Relaxed crystal structures

Na3GeTe3 (P21/c), relaxed in r2SCAN+rVV10:
{"group": "P2_1/c", "cell": {"a": 8.828, "b": 12.83, "c": 8.877, "beta": 119.94}, "sites": [["Na", "4e", 0.0066, 0.1538, 0.0237], ["Na", "4e", 0.2318, 0.0604, 0.5278], ["Na", "4e", 0.468, 0.7285, 0.2201], ["Ge", "4e", 0.347, 0.0095, 0.9645], ["Te", "4e", 0.1586, 0.6245, 0.2281], ["Te", "4e", 0.2496, 0.1986, 0.8636], ["Te", "4e", 0.3412, 0.5288, 0.7464]]}

Na3SiTe3 (P21/c), relaxed in r2SCAN+rVV10:
{"group": "P2_1/c", "cell": {"a": 8.81, "b": 12.671, "c": 8.831, "beta": 120.41}, "sites": [["Na", "4e", 0.0055, 0.1542, 0.0212], ["Na", "4e", 0.2292, 0.0607, 0.5238], ["Na", "4e", 0.4678, 0.7265, 0.2137], ["Si", "4e", 0.3527, 0.0088, 0.9663], ["Te", "4e", 0.165, 0.624, 0.2358], ["Te", "4e", 0.25, 0.1937, 0.863], ["Te", "4e", 0.3465, 0.5266, 0.7427]]}

Na3AlTe3 (Cmce), relaxed in r2SCAN+rVV10:
{"group": "Cmce", "cell": {"a": 14.128, "b": 8.089, "c": 16.035}, "sites": [["Na", "8d", 0.2188, 0, 0], ["Na", "16g", 0.1455, 0.1467, 0.3085], ["Al", "8f", 0, 0.1701, 0.0738], ["Te", "8f", 0, 0.1573, 0.9085], ["Te", "16g", 0.1575, 0.2099, 0.6299]]}

Na3AlTe3 (P21/c), relaxed in r2SCAN+rVV10:
{"group": "P2_1/c", "cell": {"a": 7.985, "b": 7.66, "c": 16.027, "beta": 119.24}, "sites": [["Na", "4e", 0.0531, 0.0183, 0.2759], ["Na", "4e", 0.2801, -0.0015, 0.1048], ["Na", "4e", 0.3191, 0.0032, 0.5972], ["Al", "4e", 0.3337, 0.6401, 0.417], ["Te", "4e", 0.0386, 0.7425, 0.9238], ["Te", "4e", 0.3447, 0.2098, 0.9256], ["Te", "4e", 0.3434, 0.7389, 0.266]]}

Li3AlTe3 (Cmc21), relaxed in r2SCAN+rVV10:
{"group": "Cmc2_1", "cell": {"a": 13.664, "b": 7.782, "c": 7.05}, "sites": [["Li", "8b", 0.1802, 0.3108, 0], ["Li", "4a", 0, 0.5361, 0.6426], ["Al", "4a", 0, 0.1604, 0.502], ["Te", "8b", 0.1494, 0.3407, 0.3921], ["Te", "4a", 0, 0.1575, 0.8806]]}

Na3AlTe3 (Cmc21), relaxed in r2SCAN+rVV10:
{"group": "Cmc2_1", "cell": {"a": 15.627, "b": 8.238, "c": 7.031}, "sites": [["Na", "8b", 0.1804, 0.3096, 0], ["Na", "4a", 0, 0.5275, 0.7034], ["Al", "4a", 0, 0.1497, 0.5562], ["Te", "8b", 0.1367, 0.3135, 0.4621], ["Te", "4a", 0, 0.1501, 0.9339]]}

K3AlTe3 (P21/c), relaxed in r2SCAN+rVV10:
{"group": "P2_1/c", "cell": {"a": 8.478, "b": 8.309, "c": 17.27, "beta": 118.01}, "sites": [["K", "4e", 0.0686, 0.0316, 0.2804], ["K", "4e", 0.2808, -0.0207, 0.1096], ["K", "4e", 0.3107, 0.0182, 0.5917], ["Al", "4e", 0.3373, 0.6312, 0.4179], ["Te", "4e", 0.0567, 0.7535, 0.9219], ["Te", "4e", 0.361, 0.193, 0.9364], ["Te", "4e", 0.346, 0.7177, 0.2756]]}

Li3InTe3 (Cmc21), relaxed in r2SCAN+rVV10:
{"group": "Cmc2_1", "cell": {"a": 13.637, "b": 8.025, "c": 7.279}, "sites": [["Li", "8b", 0.1828, 0.3102, 0], ["Li", "4a", 0, 0.5366, 0.6416], ["In", "4a", 0, 0.1617, 0.4989], ["Te", "8b", 0.156, 0.3558, 0.3778], ["Te", "4a", 0, 0.1699, 0.8896]]}

Na3AlTe3 (C2/m), relaxed in r2SCAN+rVV10:
{"group": "C2/m", "cell": {"a": 8.313, "b": 14.028, "c": 8.065, "beta": 95.59}, "sites": [["Na", "4g", 0, 0.2153, 0], ["Na", "8j", 0.6802, 0.1482, 0.3677], ["Al", "4i", 0.1849, 0, 0.1426], ["Te", "4i", 0.8716, 0, 0.1885], ["Te", "8j", 0.3173, 0.158, 0.2488]]}

Na3AlTe3 (Pnma), relaxed in r2SCAN+rVV10:
{"group": "Pnma", "cell": {"a": 12.957, "b": 4.382, "c": 14.41}, "sites": [["Na", "4c", 0.2531, 0.25, 0.2833], ["Na", "4c", 0.5608, 0.25, 0.3939], ["Na", "4c", 0.3393, 0.25, 0.9918], ["Al", "4c", 0.5793, 0.25, 0.7961], ["Te", "4c", 0.612, 0.25, 0.619], ["Te", "4c", 0.7556, 0.25, 0.8806], ["Te", "4c", 0.0284, 0.25, 0.3527]]}
